Relaxed point defects in PdZn6O8 (Fm-3m)

Each is one defect in a periodic cell, named by the atoms that it adds and removes. Nearby atoms may have rearranged, and its site needn't be the most stable one. Unless it was free, the lattice is the bulk crystal's, which may come from another functional.

One interstitial Pd atom (O48Pd7Zn36, charge +1, atomic moments summing to 1 μB), loosely relaxed in r2SCAN:
91
Lattice="8.5403 4.2701 -4.2701 4.2701 -8.5403 -4.2701 -4.2701 -4.2701 -8.5403" pbc="T T T"
Zn 6.404 -8.548 -14.949
Zn 8.548 -6.486 -14.87
O 6.409 -6.407 -14.948
Zn 6.348 -4.266 -14.87
Zn 2.201 -10.758 -12.811
O 2.193 -8.547 -12.813
Pd 4.26 -8.541 -12.818
O 6.239 -8.537 -12.816
O 4.265 -6.544 -12.815
Zn 6.405 -6.404 -12.806
Zn 2.197 -6.328 -12.808
O 8.546 -6.276 -12.802
O 6.543 -4.274 -12.8
Zn 6.401 -2.139 -12.799
O 4.272 -2.024 -12.803
O 4.264 -8.54 -10.819
O -0.001 -4.259 -10.816
O 8.541 -4.281 -10.794
O 4.274 -0.014 -10.809
O 2.139 -10.686 -10.669
Zn 6.395 -8.527 -10.68
O 2.13 -6.406 -10.68
Zn 4.274 -6.389 -10.68
O 6.399 -6.411 -10.687
Zn 8.541 -6.402 -10.673
Zn 2.143 -4.258 -10.679
Zn 6.406 -4.27 -10.677
Zn 10.67 -4.287 -10.676
Zn 8.539 -2.155 -10.677
O 2.129 -2.128 -10.673
Zn 4.271 -2.14 -10.68
O 6.415 -2.132 -10.669
Zn 6.419 -0.016 -10.675
O 0.005 -8.544 -10.588
Zn 2.2 -8.544 -10.6
Zn 0.002 -6.331 -10.602
O 4.272 -4.263 -10.563
O 8.541 -6.521 -8.551
Zn 6.413 -6.406 -8.557
O 4.269 -6.27 -8.558
O 2.265 -4.269 -8.555
O 6.272 -4.271 -8.555
O 4.269 -2.269 -8.554
Zn 2.125 -2.135 -8.557
Pd 0.005 -8.543 -8.542
O 2.009 -8.545 -8.531
O 0.005 -6.545 -8.529
Zn 2.136 -6.406 -8.542
O -2.263 -4.284 -8.538
Pd 4.271 -4.272 -8.545
O 10.812 -4.286 -8.541
Zn 10.618 -2.215 -8.548
Zn 6.409 -2.139 -8.549
O -0.005 -1.998 -8.545
O 8.55 -2 -8.541
O 6.575 -0.007 -8.54
Zn 6.42 2.131 -8.528
Zn 4.272 -6.486 -6.486
Zn 2.074 -4.27 -6.488
O 4.269 -4.271 -6.5
Zn 6.466 -4.277 -6.486
Zn 4.265 -2.058 -6.487
O 8.548 -0.004 -6.545
O 2.144 -6.408 -6.406
O 6.399 -6.407 -6.409
Zn 0.001 -2.136 -6.406
O 2.133 -2.127 -6.418
O 6.405 -2.135 -6.409
Zn 8.541 -2.137 -6.406
Zn 6.408 0.006 -6.405
O 6.414 2.124 -6.412
Zn 8.539 2.131 -6.389
O 4.274 -8.559 -6.27
O 0.01 -4.274 -6.269
O 8.535 -4.271 -6.273
O 4.269 0.01 -6.278
O 4.273 -6.5 -4.272
Pd 0.014 -4.271 -4.273
O 2.082 -4.265 -4.275
Pd 4.273 -4.273 -4.274
O 0.009 -2.276 -4.27
Zn 2.074 -2.059 -4.274
O 4.273 -2.045 -4.276
O 2.265 0.008 -4.277
Pd 4.269 0.002 -4.275
O 6.271 0.013 -4.273
Zn 6.405 2.135 -4.272
Zn 4.275 2.133 -2.156
O 2.144 -2.137 -2.135
Zn 2.136 -0.001 -2.136
Pd 0.001 -0.004 -0.002

O in place of one Zn atom (O49Pd6Zn35, charge -2), loosely relaxed in r2SCAN:
90
Lattice="8.5403 4.2701 -4.2701 4.2701 -8.5403 -4.2701 -4.2701 -4.2701 -8.5403" pbc="T T T"
O 8.19 -8.029 -15.231
Zn 6.218 -8.467 -15.059
O 6.167 -6.349 -14.974
Zn 10.501 -6.511 -12.962
Zn 6.536 -6.447 -12.97
O 2.252 -8.543 -12.802
Pd 4.251 -8.531 -12.812
O 6.249 -8.512 -12.821
O 4.235 -6.533 -12.789
Zn 2.133 -6.406 -12.783
O 6.538 -4.277 -12.822
Zn 6.383 -2.141 -12.817
O 4.251 -1.928 -12.757
Zn 1.956 -10.602 -12.726
O 8.527 -6.241 -12.69
O 4.283 -8.504 -10.821
O 0.011 -4.262 -10.807
O 8.559 -4.28 -10.801
O 2.299 -10.674 -10.699
Zn -2.04 -8.594 -10.704
Zn 2.027 -8.617 -10.684
Zn 6.406 -8.506 -10.694
Zn -0.009 -6.382 -10.656
O 2.141 -6.373 -10.674
Zn 4.274 -6.404 -10.705
Zn 8.55 -6.388 -10.66
Zn 2.133 -4.254 -10.676
Zn 6.432 -4.312 -10.701
Zn 4.291 -2.218 -10.725
O 6.484 -2.234 -10.702
O 2.144 -2.085 -10.697
O 6.395 -6.395 -10.645
Zn -0.033 -2.159 -10.62
Zn 8.573 -2.181 -10.644
O -0.008 -8.411 -10.528
O 4.262 -4.254 -10.536
O 4.713 -0.346 -10.166
O 1.993 -8.551 -8.564
Zn 2.103 -6.405 -8.576
O 4.263 -6.279 -8.568
O 2.273 -4.239 -8.553
O 10.749 -4.207 -8.645
Zn 2.167 -2.083 -8.57
Zn 6.401 -2.093 -8.587
O 0.035 -1.985 -8.554
Pd 0 -8.517 -8.537
O -0.015 -6.51 -8.539
O 8.55 -6.532 -8.531
Zn 6.418 -6.39 -8.545
Pd 4.268 -4.272 -8.533
O 6.264 -4.261 -8.529
O -2.322 -4.206 -8.54
O 4.284 -2.306 -8.473
O 8.528 -1.974 -8.548
O 6.606 0.008 -8.451
Zn 2.15 -8.56 -6.477
O 2.116 -6.391 -6.479
Zn 4.251 -6.442 -6.52
O 4.275 -4.258 -6.548
Zn -1.98 -4.23 -6.519
O 8.563 0.081 -6.528
O 6.413 -6.412 -6.436
Zn 2.139 -4.272 -6.416
Zn 6.39 -4.267 -6.412
Zn 0.037 -2.082 -6.392
O 2.138 -2.113 -6.415
Zn 4.273 -2.128 -6.391
O 6.41 -2.12 -6.382
Zn 8.465 -2.049 -6.38
Zn 6.418 0.04 -6.39
O 6.411 2.136 -6.378
O 4.293 -8.596 -6.333
O 0.028 -4.284 -6.256
O 8.481 -4.295 -6.272
O 4.267 0.003 -6.258
O 4.218 -6.477 -4.525
Pd 4.198 -8.445 -4.323
Pd 0.03 -4.245 -4.252
O 2.037 -4.236 -4.294
O 0.035 -2.254 -4.271
Zn 2.131 -2.119 -4.258
O 4.274 -1.982 -4.279
O 2.287 0.004 -4.277
Pd 4.282 0.016 -4.264
O 6.276 0.012 -4.264
Zn 6.404 2.174 -4.28
Zn 2.201 -6.329 -4.214
Zn -0.007 -2.115 -2.165
O 2.137 -2.095 -2.117
Zn 2.131 0.012 -2.123

O in place of one Zn atom (O49Pd6Zn35, charge -4), loosely relaxed in r2SCAN:
90
Lattice="8.5403 4.2701 -4.2701 4.2701 -8.5403 -4.2701 -4.2701 -4.2701 -8.5403" pbc="T T T"
Zn 4.233 -10.638 -14.872
Zn 6.532 -8.482 -14.921
O 6.156 -6.499 -14.851
Zn 6.51 -6.418 -12.858
Pd 4.261 -8.571 -12.769
O 6.28 -8.547 -12.811
O 4.181 -6.569 -12.756
Zn 10.622 -6.406 -12.823
O 6.547 -4.225 -12.764
O 4.254 -2.143 -12.795
Zn 6.387 -2.147 -12.816
O 2.259 -8.615 -12.734
Zn 2.082 -6.468 -12.713
O 8.545 -6.136 -12.673
Pd 8.54 -4.127 -12.661
Zn 1.63 -10.637 -12.497
O -0.007 -9.96 -11.421
O 4.279 -0.138 -10.942
Zn -1.574 -8.868 -10.77
O 4.368 -8.558 -10.79
O 0.028 -4.144 -10.836
Zn 1.575 -8.903 -10.748
Zn 4.226 -6.485 -10.708
O 6.391 -6.391 -10.7
Zn 8.559 -6.392 -10.683
O 2.166 -6.208 -10.655
Zn 6.401 -4.256 -10.684
O 8.522 -4.279 -10.664
Zn 10.652 -4.263 -10.66
Zn 2.224 -4.191 -10.738
O 2.119 -2.106 -10.685
Zn 4.291 -2.128 -10.686
Zn 6.333 0.034 -10.656
O 2.389 -10.772 -10.569
O 6.392 -2.109 -10.643
O 4.306 -4.202 -10.542
Zn 8.59 -2.135 -10.523
Zn -0.042 -6.028 -10.449
O 0.017 -7.888 -10.261
O 4.294 -6.244 -8.67
O 8.578 -6.533 -8.602
Zn 2.062 -6.398 -8.622
Zn 6.496 -6.337 -8.617
O -2.278 -4.286 -8.579
O 10.819 -4.304 -8.585
O 2.285 -4.232 -8.55
Pd 4.272 -4.247 -8.556
O 6.261 -4.24 -8.556
O 1.989 -8.502 -8.512
O 4.262 -2.258 -8.516
Zn 2.126 -2.146 -8.521
Zn 6.406 -2.135 -8.526
O 0.082 -2.016 -8.524
O 8.455 -2.025 -8.501
O 6.534 -0.008 -8.528
Pd 8.55 -0.043 -8.504
O -0.052 -6.391 -8.304
Zn 4.224 -6.644 -6.797
O 2.133 -6.423 -6.555
O 6.442 -6.423 -6.597
O 4.269 -4.277 -6.561
O 8.449 -0.041 -6.517
O 4.216 -8.786 -6.419
Zn 2.16 -4.366 -6.371
Zn 0.069 -2.152 -6.381
O 2.174 -2.183 -6.355
Zn 4.261 -2.171 -6.366
O 6.356 -2.184 -6.352
Zn 8.477 -2.164 -6.379
Zn 2.131 -0.016 -6.393
Zn 6.402 -0.011 -6.402
Zn 8.602 1.971 -6.389
O 6.388 2.104 -6.419
Zn 6.347 -4.361 -6.34
O 4.259 -0.022 -6.278
O 0.083 -4.303 -6.218
O 8.44 -4.318 -6.234
O 4.3 -6.824 -4.945
O 4.269 -1.978 -4.26
O 2.285 0.016 -4.304
Pd 4.272 0.018 -4.29
O 6.261 0.017 -4.297
Zn 6.402 2.148 -4.279
O 2.014 -4.335 -4.202
O 0.082 -2.321 -4.227
Zn 2.161 -2.168 -4.168
Zn 2.679 -6.328 -3.99
O 2.137 -1.975 -2.112
Zn 2.068 0.082 -2.149
Pd 0 -0.144 -0.144

O in place of one Zn atom (O49Pd6Zn35, charge -3, atomic moments summing to 0.9 μB), loosely relaxed in r2SCAN:
90
Lattice="8.5403 4.2701 -4.2701 4.2701 -8.5403 -4.2701 -4.2701 -4.2701 -8.5403" pbc="T T T"
Zn 6.589 -8.406 -14.873
O 6.21 -6.386 -14.865
Zn 2.564 -11.127 -12.881
O 2.273 -8.503 -12.841
Pd 4.29 -8.53 -12.781
O 6.294 -8.52 -12.83
Zn 6.48 -6.36 -12.841
Zn 6.398 -2.281 -12.826
O 4.239 -2.106 -12.782
Pd 4.381 -0.104 -12.799
O 4.263 -6.546 -12.726
Zn 2.142 -6.45 -12.664
O 6.553 -4.276 -12.735
Pd 8.559 -4.23 -12.687
O 8.548 -6.226 -12.647
Zn 0.97 -9.44 -11.592
O 4.439 -8.52 -10.799
O -0.001 -4.275 -10.786
O 4.309 -0.182 -10.81
O 2.228 -10.745 -10.735
O 8.552 -4.239 -10.683
O 2.14 -2.165 -10.664
Zn 4.311 -2.208 -10.659
Zn 4.22 -6.494 -10.603
O 6.415 -6.393 -10.614
Zn 8.58 -6.37 -10.628
Zn 0.062 -6.348 -10.564
O 2.165 -6.243 -10.598
Zn 6.429 -4.291 -10.622
Zn 10.712 -4.279 -10.612
Zn 2.152 -4.245 -10.612
O 6.419 -2.176 -10.6
Zn 6.295 0.034 -10.57
O 4.302 -4.281 -10.492
O -0.038 -8.341 -10.377
Zn 2.02 -10.554 -8.693
O 8.589 -6.552 -8.552
Zn 2.194 -6.505 -8.546
Zn 6.416 -6.413 -8.528
O 4.302 -6.278 -8.453
O -2.173 -4.537 -8.536
O 2.294 -4.266 -8.455
Pd 4.286 -4.277 -8.494
O 6.287 -4.272 -8.481
O 10.918 -4.227 -8.497
O 4.272 -2.286 -8.491
Zn 10.571 -2.227 -8.467
Zn 2.178 -2.142 -8.504
Zn 6.414 -2.139 -8.501
O 0.119 -1.993 -8.545
O 8.545 -1.931 -8.544
O 6.421 -0.022 -8.495
Pd 8.428 0.074 -8.529
O 0.038 -6.503 -8.439
O 2.002 -8.519 -8.349
O 6.564 -6.442 -6.477
Zn 8.628 -6.29 -6.491
O 4.309 -4.264 -6.518
O 8.483 0.04 -6.534
O 2.167 -6.382 -6.352
Zn -0.013 -6.338 -6.39
Zn 6.44 -4.3 -6.352
O 2.163 -2.109 -6.403
O 6.416 -2.128 -6.383
Zn 2.204 0.03 -6.443
Zn 6.381 0.031 -6.397
Zn 8.537 2.099 -6.391
O 4.333 -8.595 -6.259
Zn 4.271 -6.356 -6.29
Zn 2.106 -4.271 -6.348
O -0.064 -4.217 -6.258
Zn 4.293 -2.165 -6.338
Zn 8.488 -2.067 -6.311
Zn -0.03 -1.983 -6.3
O 6.412 2.137 -6.3
O 8.551 -4.247 -6.25
O 4.274 -0.025 -6.238
O 4.857 -6.772 -4.433
O 1.792 -3.961 -4.316
Zn 2.101 -2.03 -4.251
O 2.285 -0.008 -4.269
O 6.273 -0.035 -4.253
O -0.174 -2.204 -4.24
O 4.292 -2.002 -4.231
Pd 4.291 -0.014 -4.245
Zn 6.458 2.104 -4.243
O 3.511 -5.228 -4.078
Zn 2.306 -4.374 -2.312
Zn 2.124 -0.035 -2.185
O 2.122 -2.143 -2.138

O in place of one Pd atom (O49Pd5Zn36, charge -2), loosely relaxed in r2SCAN:
90
Lattice="8.5403 4.2701 -4.2701 4.2701 -8.5403 -4.2701 -4.2701 -4.2701 -8.5403" pbc="T T T"
Zn 6.536 -8.558 -15.068
O 6.426 -6.414 -14.967
Zn 8.542 -6.573 -14.853
O 0.376 -12.442 -12.809
Zn 2.24 -10.589 -12.814
O 2.256 -8.525 -12.803
Pd 4.271 -8.535 -12.798
O 6.251 -8.535 -12.778
O 4.271 -6.538 -12.8
Zn 6.431 -6.435 -12.818
O 8.559 -6.249 -12.773
O 6.53 -4.321 -12.821
Pd 8.524 -4.262 -12.815
O 4.271 -2.221 -12.827
Zn 6.247 -2.221 -12.827
O 4.254 -8.542 -10.795
O -0.046 -4.254 -10.812
O 8.524 -4.242 -10.822
Zn 4.263 -2.017 -10.8
O 2.144 -10.673 -10.651
Zn 2.102 -8.542 -10.663
O 2.111 -6.389 -10.684
Zn 4.266 -6.387 -10.692
O 6.414 -6.4 -10.68
Zn 6.398 -4.261 -10.686
Zn 2.144 -4.242 -10.695
O 6.401 -2.115 -10.7
O -0.011 -8.568 -10.556
Zn -0.027 -6.363 -10.646
Zn 8.576 -6.361 -10.647
O 2.108 -2.156 -10.645
Zn 6.245 0.002 -10.582
O 4.274 -4.242 -10.531
O 4.244 -0.038 -10.331
O 1.975 -8.505 -8.551
O -0.062 -6.518 -8.555
O 8.55 -6.548 -8.557
Zn 6.417 -6.392 -8.569
O 4.273 -6.271 -8.603
O 6.27 -4.262 -8.551
O 10.59 -4.276 -8.55
Zn 10.586 -2.3 -8.553
Zn 2.188 -2.105 -8.555
Zn 2.195 -10.617 -8.51
Zn 2.124 -6.411 -8.541
O 2.269 -4.287 -8.538
Pd 4.27 -4.275 -8.538
O -2.433 -4.111 -8.548
O 4.276 -2.284 -8.484
Zn 6.36 -2.108 -8.545
O 0.021 -2 -8.53
O 8.484 -2.021 -8.546
O 6.561 0.007 -8.49
Pd 8.546 -0.024 -8.54
O 4.258 -8.551 -6.75
Zn 4.27 -6.559 -6.499
O 4.282 -4.332 -6.53
O 8.57 -0.033 -6.548
Zn -0.026 -6.395 -6.433
O 2.14 -6.394 -6.402
O 6.423 -6.391 -6.432
Zn 8.555 -6.381 -6.449
Zn 2.154 -4.296 -6.388
Zn 6.399 -4.271 -6.419
Zn 0.007 -2.165 -6.395
O 2.137 -2.161 -6.406
Zn 4.275 -2.151 -6.389
Zn 8.546 -2.151 -6.413
O 6.405 -2.148 -6.38
Zn 2.146 -0.002 -6.413
Zn 6.452 0.029 -6.361
O 6.402 2.126 -6.427
Zn 2.27 -8.542 -6.308
O -0.033 -4.284 -6.282
O 8.544 -4.263 -6.254
O 4.292 -0.005 -6.276
O 4.442 -6.713 -4.269
O 2.018 -4.34 -4.286
O 0.034 -2.301 -4.274
Zn 2.123 -2.151 -4.267
Zn 6.392 -2.121 -4.265
O 4.251 -2.008 -4.273
O 2.28 0 -4.326
Pd 4.271 0.002 -4.279
O 6.268 0 -4.257
Zn 6.536 2.256 -4.275
Zn 2.156 -4.297 -2.175
Zn 1.984 0.008 -2.232
O 2.15 -2.129 -2.137
Zn 0.003 -1.999 -2.038

O in place of one Pd atom (O49Pd5Zn36, charge -4), loosely relaxed in r2SCAN:
90
Lattice="8.5403 4.2701 -4.2701 4.2701 -8.5403 -4.2701 -4.2701 -4.2701 -8.5403" pbc="T T T"
Zn 6.372 -4.249 -14.883
Zn 6.69 -8.561 -14.805
O 6.444 -6.299 -14.824
Zn 2.098 -10.838 -12.813
O 6.255 -8.55 -12.816
O 2.27 -8.505 -12.78
Pd 4.247 -8.527 -12.792
O 4.255 -6.527 -12.818
Zn 6.449 -6.379 -12.781
O 8.548 -6.257 -12.776
O 6.566 -4.242 -12.8
O 4.394 -2.276 -12.806
Zn 0.035 -10.79 -10.795
O 4.287 -8.527 -10.79
O -0.015 -4.279 -10.836
O 8.462 -4.265 -10.841
Zn 4.353 -2.017 -10.792
Zn 2.105 -8.565 -10.706
Zn 6.427 -8.508 -10.696
Zn -0.004 -6.415 -10.674
O 2.139 -6.387 -10.673
Zn 4.259 -6.392 -10.693
O 6.364 -6.4 -10.691
Zn 2.104 -4.265 -10.652
Zn 6.37 -4.257 -10.706
O 6.449 -2.17 -10.65
O 2.103 -2.15 -10.667
O 2.181 -10.648 -10.642
Zn 8.69 -6.274 -10.553
Zn 8.589 -2.2 -10.615
O 4.372 -0.005 -10.562
O 0.037 -8.535 -10.544
O 4.246 -4.265 -10.538
O 10.479 -4.813 -9.068
Pd 0.011 -8.53 -8.552
O 2.012 -8.535 -8.551
O 8.424 -6.587 -8.556
O 4.251 -2.28 -8.56
Zn 2.112 -2.15 -8.553
Zn 6.384 -2.129 -8.564
O 6.561 -0.026 -8.594
Zn 6.37 2.06 -8.573
O 0.026 -6.54 -8.541
Zn 6.344 -6.451 -8.535
Zn 2.134 -6.406 -8.539
Zn -2.158 -6.283 -8.526
O 4.257 -6.267 -8.543
O -1.965 -4.286 -8.53
O 2.25 -4.271 -8.542
Pd 4.251 -4.273 -8.547
O 6.241 -4.274 -8.543
O -0.014 -1.978 -8.535
O 8.467 -1.977 -8.549
O 10.405 -3.788 -8.046
Zn 2.441 -8.528 -6.579
O 4.26 -4.262 -6.551
O 8.549 -0.04 -6.559
O 4.404 -8.551 -6.536
Zn 8.555 -6.314 -6.499
Zn -2.171 -4.29 -6.535
Zn 8.655 -2.24 -6.521
O 6.457 1.988 -6.537
O 2.159 -6.404 -6.418
O 6.442 -6.383 -6.432
Zn 2.136 -4.275 -6.406
Zn 6.343 -4.286 -6.363
Zn -0.003 -2.139 -6.401
O 2.145 -2.138 -6.435
Zn 4.261 -2.121 -6.425
O 6.368 -2.124 -6.416
Zn 6.443 -0.041 -6.446
Zn 4.337 -6.544 -6.275
O 0.032 -4.28 -6.276
O 4.26 0 -6.288
O 8.422 -4.256 -6.226
Zn 2.414 -6.267 -4.284
O 4.382 -6.299 -4.274
Pd 0.005 -4.271 -4.282
O 2.009 -4.272 -4.282
O 0.042 -2.276 -4.296
Zn 6.423 -2.126 -4.302
O 4.286 -2.023 -4.285
O 2.277 -0.034 -4.316
Pd 4.255 -0.021 -4.287
O 6.259 -0.012 -4.26
Zn 2.102 -2.106 -4.25
Zn 6.717 1.954 -4.235
O 2.185 -2.178 -2.168
Zn 0.037 -2.026 -2.02
Zn 2.11 -0.005 -1.981

O in place of one Pd atom (O49Pd5Zn36, charge -6), loosely relaxed in r2SCAN:
90
Lattice="8.5403 4.2701 -4.2701 4.2701 -8.5403 -4.2701 -4.2701 -4.2701 -8.5403" pbc="T T T"
O 6.371 -6.331 -14.939
Zn 7.984 -7.394 -14.29
O 4.338 -2.216 -12.896
O 2.263 -8.466 -12.79
O 4.155 -6.414 -12.755
O 8.615 -6.296 -12.795
O 6.549 -4.281 -12.848
Pd 4.264 -8.407 -12.721
Zn 6.193 -6.221 -12.721
O 6.205 -8.191 -12.475
Zn 1.464 -11.062 -12.427
O 4.992 0.393 -11.212
Zn 4.398 -1.503 -11.106
O -0.071 -4.514 -10.944
O 8.526 -4.284 -10.868
Zn -2.017 -8.592 -10.751
Zn 8.571 -6.38 -10.757
Zn 2.213 -4.288 -10.754
Zn 6.308 -4.134 -10.76
O 1.542 -2.488 -10.798
O 6.458 -2.088 -10.768
O 2.467 -10.546 -10.657
Zn 2.085 -8.588 -10.745
O 4.252 -8.401 -10.729
Zn 0.016 -6.453 -10.703
O 0.044 -8.452 -10.573
Zn 6.396 -8.47 -10.563
O 2.142 -6.364 -10.648
Zn 4.274 -6.376 -10.557
O 6.397 -6.237 -10.573
O 4.255 -4.296 -10.561
Zn 8.628 -2.241 -10.633
O 3.005 -0.622 -10.169
Zn -0.322 -2.833 -9.931
O -1.707 -4.097 -8.859
O 8.627 -6.565 -8.774
Zn 2.313 -1.866 -8.842
Zn -2.13 -6.135 -8.653
O 10.582 -4.325 -8.706
Zn 2.227 -10.633 -8.638
Pd 0.004 -8.545 -8.584
O 1.989 -8.513 -8.561
O -0.037 -6.563 -8.552
Zn 2.123 -6.361 -8.554
Pd 4.298 -4.211 -8.564
O 6.306 -4.152 -8.583
Zn 6.398 -2.085 -8.589
O 8.565 -2.018 -8.575
O 6.606 -0.001 -8.596
O 4.276 -6.213 -8.5
Zn 6.666 -6.181 -8.537
O 2.306 -4.236 -8.526
O 4.316 -2.237 -8.527
Zn 10.952 -2.363 -8.442
O 0.32 -1.83 -8.408
Zn 9.926 -4.797 -6.975
O 4.261 -8.597 -6.608
O 6.52 -6.387 -6.576
O 4.333 -4.164 -6.592
O 8.571 -0.017 -6.58
Zn 4.313 -6.584 -6.502
O 2.102 -6.416 -6.511
Zn -1.75 -4.223 -6.533
Zn 4.277 -2.08 -6.481
O 6.41 -2.065 -6.454
Zn 8.544 -2.091 -6.451
Zn 6.437 0.01 -6.49
O 6.46 2.091 -6.526
Zn 2.262 -8.558 -6.398
Zn 2.285 -4.315 -6.382
Zn 0.176 -2.068 -6.417
O 4.302 0.022 -6.361
Zn 6.332 -4.382 -6.264
O 0.167 -4.303 -6.292
O 2.203 -2.114 -6.323
O 8.375 -4.076 -6.181
O 4.188 -6.107 -4.651
Pd 4.306 -0.011 -4.353
O 6.3 -0.032 -4.383
Zn 6.561 2.065 -4.359
Pd 0.076 -4.292 -4.293
O 2.05 -4.292 -4.294
O 0.085 -2.302 -4.267
Zn 2.197 -2.173 -4.271
Zn 6.376 -2.134 -4.323
O 4.31 -2.021 -4.343
O 2.311 -0.014 -4.312
Zn 1.939 -0.016 -2.261
O 2.136 -2.22 -2.184
Zn 0.028 -2.075 -2.1

O in place of one Pd atom (O49Pd5Zn36, charge -1, atomic moments summing to 0.9 μB), loosely relaxed in r2SCAN:
90
Lattice="8.5403 4.2701 -4.2701 4.2701 -8.5403 -4.2701 -4.2701 -4.2701 -8.5403" pbc="T T T"
Zn 6.496 -8.558 -15.075
O 6.439 -6.412 -14.982
Zn 8.546 -6.514 -14.838
O 0.36 -12.456 -12.816
Zn 2.253 -10.579 -12.813
O 2.259 -8.524 -12.805
Pd 4.276 -8.531 -12.811
O 6.262 -8.528 -12.803
O 4.273 -6.536 -12.81
Zn 6.421 -6.426 -12.819
O 8.566 -6.261 -12.771
O 6.542 -4.326 -12.827
Zn 6.244 -2.257 -12.821
O 4.267 -2.234 -12.821
O 4.263 -8.539 -10.807
O -0.054 -4.258 -10.802
O 8.53 -4.246 -10.823
Zn 4.263 -2.055 -10.806
O 2.141 -10.679 -10.668
Zn 2.127 -8.535 -10.661
Zn 6.412 -8.537 -10.69
O 2.117 -6.395 -10.686
Zn 4.266 -6.383 -10.698
O 6.411 -6.396 -10.681
Zn 6.403 -4.263 -10.68
Zn 2.135 -4.246 -10.692
O 6.403 -2.105 -10.709
O 0.004 -8.582 -10.557
Zn -0.016 -6.384 -10.65
Zn 8.569 -6.378 -10.646
Zn 10.764 -4.282 -10.557
O 2.118 -2.152 -10.647
Zn 6.303 -0.001 -10.566
O 4.274 -4.249 -10.534
O 4.265 -0.015 -10.514
O -0.047 -6.529 -8.552
Zn 6.418 -6.388 -8.569
O 4.274 -6.273 -8.595
Zn 10.557 -2.305 -8.551
Zn 2.185 -2.106 -8.557
O 8.48 -2.007 -8.55
Zn 2.197 -10.616 -8.504
Pd -0.001 -8.539 -8.543
O 1.995 -8.509 -8.539
O 8.538 -6.551 -8.549
Zn 2.124 -6.408 -8.541
O 2.27 -4.284 -8.539
Pd 4.272 -4.275 -8.542
O 6.274 -4.263 -8.55
O 10.583 -4.283 -8.546
O -2.481 -4.116 -8.545
O 4.28 -2.283 -8.506
Zn 6.369 -2.117 -8.54
O 0.024 -1.999 -8.537
O 6.548 0.015 -8.491
Pd 8.539 -0.011 -8.541
O 4.273 -8.542 -6.561
Zn 4.269 -6.502 -6.512
O 4.281 -4.319 -6.529
O 8.568 -0.021 -6.548
Zn -0.023 -6.392 -6.437
O 2.154 -6.395 -6.391
O 6.406 -6.4 -6.41
Zn 8.558 -6.379 -6.449
Zn 2.14 -4.282 -6.397
Zn 6.404 -4.262 -6.42
O 2.137 -2.151 -6.413
Zn 0.01 -2.144 -6.394
Zn 4.275 -2.148 -6.394
O 6.405 -2.14 -6.384
Zn 8.545 -2.139 -6.405
Zn 6.436 0.025 -6.359
O 6.403 2.127 -6.419
O -0.041 -4.272 -6.285
O 8.543 -4.261 -6.264
O 4.279 -0.007 -6.269
Zn 8.543 2.207 -6.289
O 4.436 -6.761 -4.27
O 2.009 -4.325 -4.288
O 0.03 -2.286 -4.265
Zn 2.125 -2.149 -4.269
Zn 6.388 -2.122 -4.268
O 4.247 -2.013 -4.266
O 2.262 -0.001 -4.318
Pd 4.261 -0.003 -4.271
O 6.257 -0.001 -4.255
Zn 6.527 2.241 -4.269
Zn 2.164 -4.297 -2.186
Zn 2.039 0 -2.238
O 2.151 -2.122 -2.121

O in place of one Pd atom (O49Pd5Zn36, charge -3, atomic moments summing to 0.9 μB), loosely relaxed in r2SCAN:
90
Lattice="8.5403 4.2701 -4.2701 4.2701 -8.5403 -4.2701 -4.2701 -4.2701 -8.5403" pbc="T T T"
O 6.433 -6.32 -14.854
Zn 6.372 -4.24 -14.876
Zn 6.686 -8.557 -14.719
Zn 2.102 -10.832 -12.815
O 2.277 -8.519 -12.803
Pd 4.255 -8.529 -12.803
O 6.255 -8.546 -12.776
O 4.26 -6.529 -12.811
Zn 6.423 -6.362 -12.787
O 8.542 -6.264 -12.797
O 6.558 -4.241 -12.789
O 4.359 -2.244 -12.813
Zn 0.042 -10.78 -10.78
O 4.271 -8.531 -10.805
O 0 -4.269 -10.843
O 8.506 -4.279 -10.824
Zn 4.341 -2.029 -10.786
O 2.178 -10.66 -10.654
Zn 2.099 -8.57 -10.725
Zn 6.407 -8.526 -10.673
Zn -0.006 -6.409 -10.67
O 2.131 -6.396 -10.678
Zn 4.258 -6.394 -10.683
O 6.385 -6.402 -10.686
Zn 2.113 -4.272 -10.652
Zn 6.395 -4.26 -10.684
O 2.117 -2.129 -10.69
Zn 8.616 -6.347 -10.634
O 6.448 -2.172 -10.647
Zn 8.588 -2.192 -10.621
O 4.353 -0.003 -10.578
O 0.016 -8.536 -10.538
O 4.25 -4.268 -10.537
O 10.499 -4.75 -9.02
O 2.001 -8.545 -8.589
O 8.48 -6.57 -8.571
O 4.25 -2.282 -8.553
Zn 6.395 -2.134 -8.559
O 6.558 -0.03 -8.584
Zn 6.373 2.056 -8.58
Pd 0.002 -8.538 -8.545
O 0.034 -6.549 -8.533
Zn 2.138 -6.402 -8.542
Zn 6.367 -6.442 -8.533
Zn -2.172 -6.282 -8.524
O 4.259 -6.266 -8.546
O -1.96 -4.285 -8.532
O 2.257 -4.276 -8.543
Pd 4.26 -4.273 -8.547
O 6.252 -4.278 -8.539
Zn 2.112 -2.167 -8.547
O -0.001 -1.977 -8.548
O 8.508 -1.994 -8.535
O 10.483 -3.804 -8.076
Zn 2.438 -8.542 -6.651
O 4.256 -4.269 -6.553
O 8.541 -0.021 -6.553
O 4.379 -8.555 -6.515
Zn 8.556 -6.332 -6.488
Zn -2.177 -4.294 -6.536
Zn 8.611 -2.183 -6.467
Zn 6.418 -0.033 -6.465
O 6.436 2.033 -6.503
O 2.161 -6.424 -6.396
O 6.446 -6.384 -6.435
Zn 2.137 -4.273 -6.413
Zn 6.362 -4.288 -6.375
Zn -0.007 -2.146 -6.409
O 2.131 -2.138 -6.422
Zn 4.258 -2.134 -6.424
O 6.385 -2.133 -6.417
Zn 4.339 -6.535 -6.286
O 0.035 -4.284 -6.268
O 4.26 -0.007 -6.291
O 8.477 -4.25 -6.246
O 4.374 -6.305 -4.268
Zn 2.43 -6.173 -4.28
Pd -0.002 -4.274 -4.277
O 2 -4.231 -4.274
O 0.019 -2.281 -4.285
Zn 6.408 -2.146 -4.293
O 4.272 -2.013 -4.287
O 2.277 -0.015 -4.301
Pd 4.255 -0.013 -4.29
O 6.256 -0.045 -4.274
Zn 6.694 1.893 -4.26
Zn 2.1 -2.091 -4.245
O 2.181 -2.165 -2.158
Zn 0.046 -2.044 -2.037
Zn 2.104 -0.003 -1.986
